Relaxed structures from a DFT study of the ligand transfer O* + Hacac → O-H* + acac*, which hands acac to a top Mg atom (originally bonded to 5 O) on bare MgO(100)

They can include metastable forms and reference structures, such as a clean host or a free molecule. Learned potentials proposed many of the starting structures, and made any amorphous part.

A slab (C5H8Mg48O50), relaxed in r2SCAN+rVV10 with the first 32 atoms held:
111
Lattice="11.8655 0 0 0 11.8655 0 0 0 22.5" pbc="T T F"
O 1.464 1.476 6
O 4.431 1.476 6
O 7.397 1.476 6
O 10.364 1.476 6
Mg 2.948 2.96 6.04
Mg 5.915 2.96 6.04
Mg 8.881 2.96 6.04
Mg 11.847 2.96 6.04
O 1.464 4.442 6
O 4.431 4.442 6
O 7.397 4.442 6
O 10.364 4.442 6
Mg 2.948 5.926 6.04
Mg 5.915 5.926 6.04
Mg 8.881 5.926 6.04
Mg 11.847 5.926 6.04
O 1.464 7.408 6
O 4.431 7.408 6
O 7.397 7.408 6
O 10.364 7.408 6
Mg 2.948 8.892 6.04
Mg 5.915 8.892 6.04
Mg 8.881 8.892 6.04
Mg 11.847 8.892 6.04
O 1.464 10.375 6
O 4.431 10.375 6
O 7.397 10.375 6
O 10.364 10.375 6
Mg 2.948 11.859 6.04
Mg 5.915 11.859 6.04
Mg 8.881 11.859 6.04
Mg 11.847 11.859 6.04
Mg 1.463 1.476 8.115
Mg 4.445 1.473 8.134
Mg 7.389 1.472 8.136
Mg 10.36 1.476 8.118
O 2.945 2.963 8.118
O 5.913 2.964 8.131
O 8.884 2.96 8.119
O 11.848 2.96 8.12
Mg 1.464 4.442 8.116
Mg 4.435 4.438 8.121
Mg 7.397 4.439 8.121
Mg 10.362 4.442 8.117
O 2.947 5.926 8.121
O 5.911 5.927 8.12
O 8.883 5.928 8.117
O 11.848 5.925 8.121
Mg 1.462 7.409 8.115
Mg 4.432 7.41 8.116
Mg 7.4 7.41 8.116
Mg 10.363 7.409 8.117
O 2.946 8.89 8.118
O 5.912 8.889 8.12
O 8.884 8.889 8.117
O 11.848 8.892 8.12
Mg 1.464 10.375 8.116
Mg 4.438 10.382 8.125
Mg 7.394 10.382 8.126
Mg 10.361 10.376 8.118
O 2.944 11.856 8.117
O 5.913 11.855 8.134
O 8.884 11.858 8.119
O 11.848 11.858 8.119
O 1.459 1.475 10.241
O 4.411 1.479 10.229
O 7.414 1.48 10.24
O 10.368 1.476 10.242
Mg 2.943 2.951 10.183
Mg 5.923 2.971 10.249
Mg 8.88 2.961 10.196
Mg 11.844 2.958 10.196
O 1.465 4.442 10.247
O 10.367 4.443 10.242
O 7.405 4.457 10.227
Mg 2.943 5.93 10.188
Mg 5.922 5.93 10.19
Mg 8.88 5.926 10.195
Mg 11.844 5.925 10.197
O 1.463 7.408 10.242
O 4.43 7.407 10.248
O 7.398 7.408 10.241
O 10.365 7.409 10.242
Mg 2.943 8.888 10.185
Mg 5.921 8.892 10.194
Mg 8.88 8.894 10.195
Mg 11.844 8.893 10.197
O 1.464 10.375 10.246
O 4.416 10.361 10.25
O 7.409 10.36 10.225
O 10.368 10.375 10.241
Mg 2.944 11.864 10.179
Mg 8.879 11.856 10.198
Mg 11.844 11.859 10.196
O 4.422 4.453 10.261
Mg 5.925 11.843 10.302
H 6.273 1.645 12.422
O 5.924 0.175 12.543
O 6.04 2.64 12.562
H 4.222 4.488 12.635
H 3.983 10.311 12.634
C 4.885 0.225 13.26
C 4.946 2.648 13.303
C 4.421 3.998 13.598
C 4.198 10.807 13.588
C 4.363 1.469 13.705
H 5.185 4.591 14.106
H 4.889 10.16 14.132
H 3.517 3.96 14.2
H 3.286 10.946 14.165
H 3.471 1.498 14.313

A slab (C5H8Mg48O50), relaxed in r2SCAN+rVV10 with the first 32 atoms held:
111
Lattice="11.8655 0 0 0 11.8655 0 0 0 22.5" pbc="T T F"
O 1.464 1.476 6
O 4.431 1.476 6
O 7.397 1.476 6
O 10.364 1.476 6
Mg 2.948 2.96 6.04
Mg 5.915 2.96 6.04
Mg 8.881 2.96 6.04
Mg 11.847 2.96 6.04
O 1.464 4.442 6
O 4.431 4.442 6
O 7.397 4.442 6
O 10.364 4.442 6
Mg 2.948 5.926 6.04
Mg 5.915 5.926 6.04
Mg 8.881 5.926 6.04
Mg 11.847 5.926 6.04
O 1.464 7.408 6
O 4.431 7.408 6
O 7.397 7.408 6
O 10.364 7.408 6
Mg 2.948 8.892 6.04
Mg 5.915 8.892 6.04
Mg 8.881 8.892 6.04
Mg 11.847 8.892 6.04
O 1.464 10.375 6
O 4.431 10.375 6
O 7.397 10.375 6
O 10.364 10.375 6
Mg 2.948 11.859 6.04
Mg 5.915 11.859 6.04
Mg 8.881 11.859 6.04
Mg 11.847 11.859 6.04
Mg 1.464 1.476 8.115
Mg 4.445 1.473 8.134
Mg 7.389 1.472 8.135
Mg 10.36 1.475 8.118
O 2.946 2.963 8.119
O 5.913 2.964 8.13
O 8.884 2.96 8.118
O 11.848 2.96 8.12
Mg 1.464 4.442 8.117
Mg 4.435 4.438 8.122
Mg 7.398 4.439 8.121
Mg 10.362 4.442 8.117
O 2.947 5.926 8.121
O 5.911 5.927 8.119
O 8.883 5.928 8.117
O 11.849 5.925 8.121
Mg 1.462 7.409 8.115
Mg 4.432 7.41 8.116
Mg 7.399 7.41 8.116
Mg 10.363 7.409 8.117
O 2.946 8.89 8.119
O 5.912 8.889 8.12
O 8.884 8.889 8.117
O 11.848 8.891 8.12
Mg 1.463 10.375 8.116
Mg 4.438 10.381 8.126
Mg 7.394 10.381 8.126
Mg 10.361 10.376 8.117
O 2.944 11.856 8.118
O 5.913 11.855 8.134
O 8.885 11.858 8.118
O 11.848 11.858 8.119
O 1.459 1.475 10.241
O 4.412 1.48 10.23
O 7.416 1.48 10.238
O 10.368 1.476 10.241
Mg 2.944 2.951 10.186
Mg 5.924 2.97 10.248
Mg 8.88 2.961 10.195
Mg 11.844 2.958 10.196
O 1.465 4.442 10.248
O 10.367 4.443 10.242
O 7.406 4.457 10.226
Mg 2.942 5.93 10.188
Mg 5.923 5.93 10.19
Mg 8.881 5.925 10.194
Mg 11.844 5.925 10.197
O 1.463 7.408 10.243
O 4.43 7.408 10.247
O 7.398 7.408 10.241
O 10.364 7.408 10.242
Mg 2.943 8.888 10.185
Mg 5.92 8.893 10.195
Mg 8.879 8.894 10.194
Mg 11.844 8.893 10.197
O 1.464 10.375 10.246
O 7.41 10.359 10.224
O 10.368 10.375 10.241
Mg 2.944 11.864 10.179
Mg 8.878 11.856 10.197
Mg 11.844 11.859 10.196
O 4.423 4.453 10.262
O 4.415 10.361 10.251
Mg 5.924 11.843 10.301
H 6.291 1.643 12.412
O 5.938 0.171 12.536
O 6.06 2.637 12.556
H 4.25 4.49 12.637
H 3.984 10.312 12.658
C 4.907 0.222 13.265
C 4.97 2.646 13.303
C 4.449 3.997 13.599
C 4.227 10.805 13.607
C 4.389 1.468 13.712
H 5.217 4.586 14.106
H 4.933 10.153 14.126
H 3.546 3.964 14.204
H 3.333 10.942 14.211
H 3.504 1.499 14.329

A slab (C5H8Mg48O50), relaxed in r2SCAN+rVV10 with the first 32 atoms held:
111
Lattice="11.8655 0 0 0 11.8655 0 0 0 22.5" pbc="T T F"
O 1.464 1.476 6
O 4.431 1.476 6
O 7.397 1.476 6
O 10.364 1.476 6
Mg 2.948 2.96 6.04
Mg 5.915 2.96 6.04
Mg 8.881 2.96 6.04
Mg 11.847 2.96 6.04
O 1.464 4.442 6
O 4.431 4.442 6
O 7.397 4.442 6
O 10.364 4.442 6
Mg 2.948 5.926 6.04
Mg 5.915 5.926 6.04
Mg 8.881 5.926 6.04
Mg 11.847 5.926 6.04
O 1.464 7.408 6
O 4.431 7.408 6
O 7.397 7.408 6
O 10.364 7.408 6
Mg 2.948 8.892 6.04
Mg 5.915 8.892 6.04
Mg 8.881 8.892 6.04
Mg 11.847 8.892 6.04
O 1.464 10.375 6
O 4.431 10.375 6
O 7.397 10.375 6
O 10.364 10.375 6
Mg 2.948 11.859 6.04
Mg 5.915 11.859 6.04
Mg 8.881 11.859 6.04
Mg 11.847 11.859 6.04
O 2.955 0.001 8.144
Mg 1.471 1.467 8.132
Mg 4.432 1.476 8.092
Mg 7.388 1.484 8.135
Mg 10.364 1.476 8.113
O 2.951 2.957 8.127
O 5.907 2.952 8.145
O 8.881 2.96 8.119
O 11.845 2.962 8.116
Mg 4.44 4.435 8.133
Mg 7.391 4.437 8.125
Mg 10.361 4.445 8.116
Mg 1.456 4.453 8.107
O 2.946 5.927 8.117
O 5.915 5.924 8.121
O 8.881 5.925 8.118
O 11.844 5.929 8.115
Mg 1.463 7.412 8.117
Mg 4.432 7.408 8.112
Mg 7.4 7.404 8.118
Mg 10.364 7.409 8.115
O 2.947 8.892 8.119
O 5.918 8.889 8.114
O 8.885 8.888 8.116
O 11.847 8.892 8.118
Mg 1.47 10.381 8.126
Mg 4.423 10.384 8.135
Mg 7.405 10.367 8.108
Mg 10.368 10.373 8.117
O 5.909 11.862 8.134
O 8.883 11.855 8.114
O 11.847 11.858 8.121
O 1.456 1.497 10.226
O 4.42 1.481 10.22
O 7.41 1.455 10.226
O 10.361 1.477 10.238
Mg 2.872 3.033 10.179
Mg 8.89 2.959 10.189
Mg 11.833 2.961 10.195
O 4.412 4.446 10.231
O 10.364 4.443 10.236
O 1.445 4.463 10.228
O 7.417 4.461 10.243
Mg 2.947 5.941 10.198
Mg 5.911 5.932 10.2
Mg 8.883 5.927 10.199
Mg 11.842 5.931 10.196
O 1.466 7.41 10.237
O 4.432 7.408 10.237
O 7.397 7.407 10.235
O 10.364 7.409 10.239
Mg 2.953 8.883 10.191
Mg 5.919 8.876 10.189
Mg 8.887 8.886 10.194
Mg 11.846 8.89 10.199
O 1.446 10.355 10.243
O 4.451 10.363 10.227
O 7.421 10.351 10.225
O 10.365 10.376 10.237
Mg 5.988 11.78 10.207
Mg 8.895 11.853 10.188
Mg 11.838 11.863 10.201
Mg 5.976 3.029 10.367
Mg 2.875 11.802 10.362
H 4.417 1.531 11.205
O 3.416 0.369 12.358
O 5.527 2.434 12.358
H 8.185 1.78 12.794
H 3.136 9.828 12.993
C 4.294 11.628 13.031
C 6.099 1.549 13.06
C 5.579 0.267 13.34
C 7.461 1.891 13.608
H 4.79 9.599 13.636
C 3.934 10.272 13.589
H 7.473 2.935 13.92
H 6.203 11.493 13.952
H 7.769 1.248 14.431
H 3.556 10.4 14.608
